Relaxed surfaces of CeVO3 (Pnma)

Miller indices refer to the conventional cell with roughly a = 5.5 Å, b = 7.8 Å, c = 5.5 Å. A slab's termination, or an adsorbate's site, needn't be the most stable one. Unless it was free, the lattice is the bulk crystal's, which may come from another functional.

A (021) slab (16 Ce, 48 O and 16 V atoms, net moment 48 μB), relaxed in r2SCAN:
80
Lattice="5.6378 0 0 0 13.3533 0 0 0 29.235" pbc="T T F"
O 0.032 3.101 7.958
O 1.166 12.719 8.657
O 4.2 12.401 8.82
Ce 5.398 0.982 9.053
Ce 0.39 7.978 9.192
V 5.636 11.241 9.182
V 0.101 4.158 9.295
O 2.601 7.364 9.324
O 1.594 10.049 9.409
O 4.564 9.642 9.716
O 5.447 5.975 10.15
O 1.652 3.823 10.212
O 4.4 3.491 10.409
Ce 2.574 12.285 10.426
V 2.83 8.983 10.493
V 2.811 2.301 10.814
Ce 3.097 5.679 10.75
O 1.208 1.155 10.91
O 0.207 11.809 11.026
O 4.024 0.784 11.129
O 1.11 8.262 11.476
O 3.904 7.805 11.799
O 2.981 10.441 11.877
V 0.006 0.078 12.187
V 5.623 6.711 12.185
Ce 5.323 9.991 12.278
Ce 0.247 3.442 12.41
O 1.67 5.644 12.607
O 2.65 2.943 12.659
O 4.462 5.218 12.901
O 1.651 12.782 13.179
O 4.466 12.325 13.433
O 5.472 1.562 13.594
V 2.791 11.221 13.736
Ce 2.522 7.893 13.757
V 2.809 4.544 13.874
Ce 3.096 1.085 13.96
O 0.129 7.492 14.051
O 1.153 10.105 14.123
O 3.921 9.666 14.426
O 1.103 3.903 14.809
O 3.972 3.464 15.112
O 2.948 6.077 15.183
Ce 0.277 12.483 15.275
V 5.628 9.025 15.361
V 5.609 2.347 15.498
Ce 5.341 5.675 15.478
O 2.653 12.007 15.641
O 1.647 1.243 15.802
O 4.47 0.787 16.056
O 1.643 8.351 16.334
O 4.489 7.925 16.628
O 5.469 10.626 16.576
Ce 3.066 10.126 16.825
V 2.825 0.137 17.048
Ce 2.504 3.578 16.957
V 2.805 6.857 17.05
O 0.162 3.128 17.358
O 1.085 5.763 17.436
O 3.929 5.307 17.759
O 1.205 12.785 18.106
O 3.026 1.76 18.209
O 4.027 12.413 18.325
V 5.63 11.268 18.421
Ce 0.278 7.89 18.485
V 0.011 4.585 18.742
Ce 5.393 1.284 18.809
O 1.581 10.077 18.825
O 4.471 9.745 19.023
O 2.629 7.594 19.085
O 1.745 3.927 19.519
O 4.413 3.52 19.826
O 5.42 6.204 19.911
V 2.92 9.411 19.94
Ce 3.208 5.59 20.043
V 2.817 2.328 20.053
Ce 2.579 12.587 20.182
O 1.381 1.168 20.415
O 3.985 0.85 20.578
O 2.851 10.468 21.277

A (211) slab (20 Ce, 60 O and 20 V atoms, net moment 60 μB), relaxed in r2SCAN with the first 37 atoms held:
100
Lattice="9.4726 0 0 3.2385 10.5369 0 0 0 27.4902" pbc="T T F"
O 6.72 10.297 11.536
O 8.616 2.303 11.619
Ce 7.912 0.073 11.856
O 5.193 7.941 11.853
V 4.797 1.116 12.204
V 6.416 6.384 12.204
Ce 1.682 2.158 12.553
O 7.64 4.827 12.556
O 4.216 10.465 12.79
O 6.113 2.471 12.873
O 2.903 4.528 13.028
Ce 3.301 7.145 12.998
O 7.732 7.568 13.144
O 8.953 10.166 13.262
V 7.975 2.996 13.395
V 9.594 8.264 13.395
O 10.235 6.363 13.528
O 11.456 8.96 13.646
O 3.574 1.464 13.762
Ce 6.415 9.384 13.793
O 9.837 3.521 13.917
O 5.499 6.064 14.001
O 8.31 1.165 14.235
Ce 4.795 3.834 14.237
V 1.68 4.876 14.586
V 3.299 10.144 14.586
Ce 8.037 5.918 14.934
O 4.522 8.587 14.937
O 7.333 3.688 15.171
O 2.996 6.231 15.255
Ce 6.418 0.368 15.379
O 9.259 8.288 15.409
O 1.376 0.791 15.525
O 2.597 3.389 15.643
V 3.238 1.487 15.777
V 4.858 6.756 15.777
O 7.118 10.123 15.91
O 6.449 6.08 7.871
O 1.319 2.864 8.131
Ce 1.689 5.062 8.336
O 2.882 7.499 8.315
O 4.589 0.105 8.438
Ce 3.277 9.919 8.451
V 6.388 0.751 8.74
O 5.687 2.474 8.68
V 7.849 5.858 8.816
O 10.319 9.437 8.839
O 8.283 1.304 8.966
Ce 3.363 1.947 9.014
O 3.645 4.508 9.022
O 9.54 6.69 8.965
O 5.36 8.993 9.269
O 8.384 4.231 9.419
Ce 4.795 6.752 9.406
V 9.579 2.528 9.682
V 11.029 7.911 9.755
Ce 7.982 9.033 10.055
O 1.369 1.001 10.187
O 7.281 6.706 10.377
Ce 6.432 3.337 10.618
O 2.948 9.182 10.574
O 6.057 0.712 10.679
O 1.346 3.855 10.656
O 2.432 6.361 10.782
V 3.249 4.501 11.034
V 4.87 9.743 11.02
O 3.894 2.596 11.162
O 5.105 5.207 11.279
O 9.853 8.192 11.346
Ce 9.522 5.665 11.483
O 5.113 2.19 16.069
Ce 9.431 2.622 16.132
O 9.906 5.187 16.152
O 6.706 7.334 16.293
O 11.882 9.753 16.365
Ce 11.078 7.589 16.593
O 5.224 4.963 16.713
V 8.062 8.612 17.038
V 6.469 3.328 17.124
O 7.647 1.69 17.226
Ce 4.972 9.662 17.249
O 4.283 7.447 17.591
Ce 3.396 4.037 17.72
O 9.416 9.957 17.667
O 2.829 1.521 17.874
O 7.726 4.575 17.926
O 8.852 7.061 17.986
V 9.585 5.262 18.07
V 11.351 10.422 18.13
O 2.095 5.929 18.382
O 10.381 3.529 18.492
Ce 6.459 6.456 18.49
O 6.787 9.101 18.532
O 5.251 2.921 18.665
O 0.355 0.428 18.81
Ce 4.777 0.748 18.789
O 11.761 8.641 18.94
V 1.346 1.88 19.066
V 3.26 7.171 19.147
O 4.589 6.463 20.006

A (012) slab (20 Ce, 60 O and 20 V atoms, net moment 41.5 μB), relaxed in r2SCAN:
100
Lattice="5.6378 0 0 0 16.442 0 0 0 30.0668" pbc="T T F"
O 5.542 5.705 7.964
O 5.45 9.172 8.063
V 0.029 7.337 8.458
O 3.723 11.496 8.506
Ce 3.071 9.374 8.774
V 5.514 10.949 9.218
O 1.606 7.493 9.36
O 3.826 14.834 9.608
O 4.346 7.414 9.741
Ce 2.642 12.908 9.936
Ce 5.405 4.295 9.982
O 0.219 12.785 10.116
O 1.644 10.351 10.251
O 1.228 2.698 10.525
V 5.454 14.688 10.529
V 2.797 6.543 10.673
O 4.04 2.531 10.827
O 4.529 10.157 10.771
O 5.471 0.11 10.874
Ce 2.991 0.253 10.908
O 1.239 5.549 11.329
Ce 0.257 8.415 11.382
O 1.696 14.689 11.603
O 4.036 5.403 11.676
V 0.028 1.795 11.769
O 2.632 8.107 11.847
V 2.831 10.126 11.917
O 2.97 12.115 12.064
O 4.587 14.296 12.249
Ce 2.566 3.604 12.321
Ce 5.436 11.979 12.472
O 1.793 1.115 12.704
O 0.184 3.461 12.878
V 5.635 5.467 13.003
O 1.128 10.119 13.04
V 2.862 13.809 13.122
O 4.592 1.032 13.28
O 5.485 7.491 13.42
O 3.978 9.892 13.529
Ce 0.339 15.624 13.605
Ce 3.091 7.366 13.994
O 1.169 13.119 14.005
O 1.673 5.488 14.172
O 2.794 15.423 14.193
V 2.876 0.916 14.376
V 5.621 9.256 14.487
O 2.967 2.876 14.556
O 3.983 12.878 14.57
O 4.464 5.273 14.663
Ce 5.404 2.714 15.038
Ce 2.585 11.104 15.029
O 1.645 8.545 15.404
O 1.164 0.94 15.497
O 0.148 10.942 15.511
V 2.802 4.562 15.58
V 0.057 12.902 15.691
O 4.492 8.33 15.894
O 5.613 14.838 15.874
O 3.988 0.699 16.061
Ce 0.272 6.453 16.073
O 1.159 3.926 16.538
Ce 3.158 14.636 16.461
O 2.666 6.327 16.646
O 1.773 12.787 16.787
V 0.043 0.009 16.945
O 3.947 3.699 17.027
V 2.817 8.351 17.064
O 3.003 10.357 17.189
O 4.612 12.704 17.363
Ce 2.617 1.84 17.594
Ce 5.385 10.214 17.746
O 1.768 15.964 17.818
O 0.151 1.704 18.002
V 0.012 3.693 18.15
O 5.451 5.711 18.22
V 2.847 12.023 18.298
O 1.217 8.415 18.391
O 4.515 15.572 18.464
Ce 3.076 5.403 18.684
O 4.058 8.269 18.738
O 1.221 11.288 19.24
Ce 0.172 13.565 19.159
O 2.652 13.708 19.193
O 1.71 3.661 19.296
V 5.616 7.275 19.393
O 4.047 11.121 19.542
V 2.636 15.573 19.537
O 4.463 3.467 19.816
O 3.038 1.034 19.951
Ce 5.461 0.91 20.131
Ce 2.586 9.523 20.085
O 1.527 6.404 20.325
O 1.007 15.426 20.459
O 4.425 6.325 20.706
V 2.695 2.87 20.849
Ce 0.252 4.444 21.292
O 0.904 2.322 21.561
V 2.848 6.481 21.609
O 2.631 4.647 22.004
O 2.723 8.113 22.103
